Relaxed point defects in SbBi3O8 (P-1)

Each is one defect in a periodic cell, named by the atoms that it adds and removes. Nearby atoms may have rearranged, and its site needn't be the most stable one. Unless it was free, the lattice is the bulk crystal's, which may come from another functional.

O in place of one Sb atom (Bi15O41Sb4, charge -5), loosely relaxed in r2SCAN:
60
Lattice="-6.1439 5.1576 5.3294 8.6231 4.6907 -0.0172 -1.2837 8.6671 -5.3535" pbc="T T T"
Bi -1.083 10.067 -4.028
O 3.248 8.919 -3.579
O 4.637 14.121 -3.639
Bi 2.122 11.138 -2.923
O -0.045 11.592 -2.918
Bi 0.267 6.692 -2.841
O 6.821 11.229 -2.798
O 4.344 11.232 -2.556
O 2.366 6.531 -2.404
O -2.399 11.348 -2.359
O -0.011 8.615 -1.839
O 6.551 8.621 -1.835
O 1.853 13.127 -1.817
Bi -3.046 7.852 -1.451
Bi 3.659 8.004 -1.389
Bi -0.999 12.607 -1.272
Bi 1.853 3.216 -1.156
O 0.134 5.649 -0.943
O -4.572 10.162 -0.943
O -2.14 14.848 -0.874
O 6.873 5.724 -0.84
O 2.116 10.15 -0.822
O 1.229 15.326 -0.254
O 4.01 6.223 -0.171
Sb -1.37 4.692 -0.092
Sb 5.314 4.758 -0.059
O -2.69 6.147 -0.127
O -0.787 10.697 -0.112
Sb 2.547 13.86 -0.135
O -0.133 3.195 0.02
Sb 0.597 9.263 -0.015
O 1.877 7.756 0.083
O 3.893 12.444 0.105
O -0.764 17.159 0.099
O 1.997 1.634 0.16
O -2.83 12.272 0.235
O 3.765 3.812 0.631
O -0.922 8.293 0.847
O 5.724 8.429 0.759
O 1.035 12.905 0.795
O -6.254 12.959 0.776
O -3.653 13.299 0.785
Bi -0.692 15.274 1.145
Bi 2.131 5.969 1.287
Bi 4.21 10.58 1.395
Bi -2.475 10.429 1.482
O -5.434 9.942 1.624
O -0.684 5.359 1.673
O 1.243 10.001 1.751
O 3.455 7.197 2.392
O -3.097 7.236 2.517
O -1.196 11.854 2.466
Bi 5.508 7.367 2.621
Bi 0.899 11.892 2.646
Bi -0.983 7.207 2.724
O 1.076 7.288 2.736
O -5.639 7.103 2.932
O -3.824 4.497 3.342
O -1.385 9.218 3.456
Bi 2.568 8.558 4.076

O in place of one Sb atom (Bi15O41Sb4, charge -2, atomic moments summing to 0.9 μB), loosely relaxed in r2SCAN:
60
Lattice="-6.1439 5.1576 5.3294 8.6231 4.6907 -0.0172 -1.2837 8.6671 -5.3535" pbc="T T T"
O 5.437 11.942 -5.148
Bi -1.107 10.021 -3.929
O 2.251 9.446 -3.844
O 4.689 14.054 -3.582
O 0.209 11.385 -2.919
Bi 0.248 6.695 -2.78
O 6.783 11.159 -2.78
Bi -4.369 11.269 -2.661
O 2.355 6.699 -2.557
Bi 2.233 11.403 -2.641
O 4.284 11.123 -2.492
O -2.301 11.237 -2.445
O -0.198 8.528 -1.766
O 6.649 8.524 -1.778
O 1.924 13.251 -1.76
Bi -2.981 7.748 -1.327
Bi 3.742 7.856 -1.335
Bi -1.131 12.682 -1.266
O 0.212 5.525 -0.95
O 2.113 10.047 -1.039
O -2.017 14.839 -0.889
O 6.87 5.629 -0.841
O -4.538 10.204 -0.79
O -2.643 6.027 -0.091
O 3.98 6.101 -0.14
O -0.664 10.712 -0.135
O 1.264 15.302 -0.133
O 2.09 1.561 -0.047
Sb -1.31 4.57 -0.031
Sb 5.34 4.663 0.01
Sb 0.579 9.229 -0.034
Sb 2.6 13.844 0.014
O 0.056 3.136 0.064
O 1.895 7.748 0.056
O -2.722 12.404 0.071
O 3.857 12.359 0.1
O -4.196 14.669 0.158
O 5.792 8.287 0.787
O -6.176 12.914 0.813
O 1.036 12.927 0.84
O 3.808 3.681 0.854
O -0.915 8.254 0.85
Bi -2.546 10.666 1.146
Bi -0.628 15.193 1.141
Bi 2.081 5.995 1.344
Bi 4.263 10.461 1.46
O -0.651 5.314 1.715
O 1.356 9.981 1.662
O -5.384 9.844 1.809
O 3.482 7.173 2.447
O -1.212 11.842 2.445
O -3.109 7.217 2.493
Bi 0.872 11.802 2.634
Bi -0.998 7.238 2.719
O 1.082 7.322 2.766
O -5.645 7.083 2.912
O -3.738 4.477 3.323
O -1.47 9.108 3.619
Bi -4.444 8.626 3.785
Bi 2.572 8.519 4.123

O in place of one Sb atom (Bi15O41Sb4, charge -4, atomic moments summing to 0.9 μB), loosely relaxed in r2SCAN:
60
Lattice="-6.1439 5.1576 5.3294 8.6231 4.6907 -0.0172 -1.2837 8.6671 -5.3535" pbc="T T T"
Bi -1.053 10.003 -4.032
O 3.152 9.022 -3.566
O 4.642 14.11 -3.639
Bi 2.161 11.212 -2.907
O 0.028 11.47 -2.855
Bi 0.245 6.672 -2.826
O 6.789 11.213 -2.807
O 4.312 11.209 -2.554
O 2.353 6.57 -2.418
O -2.373 11.337 -2.376
O -0.111 8.582 -1.825
O 6.586 8.609 -1.828
O 1.886 13.128 -1.832
Bi -3.041 7.832 -1.425
Bi 3.672 7.998 -1.391
Bi -1.031 12.63 -1.295
Bi 1.852 3.201 -1.144
O 2.061 10.141 -0.969
O 0.141 5.647 -0.929
O 6.877 5.705 -0.863
O -4.556 10.171 -0.925
O -2.129 14.839 -0.883
O 1.223 15.309 -0.269
O 3.993 6.202 -0.18
Sb -1.355 4.668 -0.076
Sb 5.327 4.758 -0.06
O -2.68 6.125 -0.117
Sb 0.552 9.279 -0.052
O -0.81 10.729 -0.109
Sb 2.56 13.859 -0.124
O -0.097 3.19 0.068
O 1.877 7.806 0.068
O 3.878 12.42 0.107
O -0.768 17.146 0.097
O 2.051 1.641 0.209
O -2.789 12.364 0.268
O 3.767 3.794 0.661
O 5.733 8.404 0.755
O -6.249 12.935 0.785
O 1.03 12.92 0.784
O -3.679 13.353 0.779
O -0.943 8.318 0.856
Bi -0.687 15.255 1.124
Bi 2.1 6.018 1.264
Bi 4.225 10.559 1.426
Bi -2.492 10.464 1.474
O -5.437 9.931 1.639
O -0.667 5.357 1.687
O 1.287 10.041 1.661
O 3.458 7.19 2.394
O -3.098 7.228 2.523
O -1.195 11.869 2.471
Bi 5.518 7.353 2.618
Bi 0.91 11.892 2.629
Bi -0.99 7.216 2.725
O 1.07 7.325 2.723
O -5.633 7.076 2.961
O -3.801 4.486 3.342
O -1.411 9.211 3.476
Bi 2.576 8.547 4.068
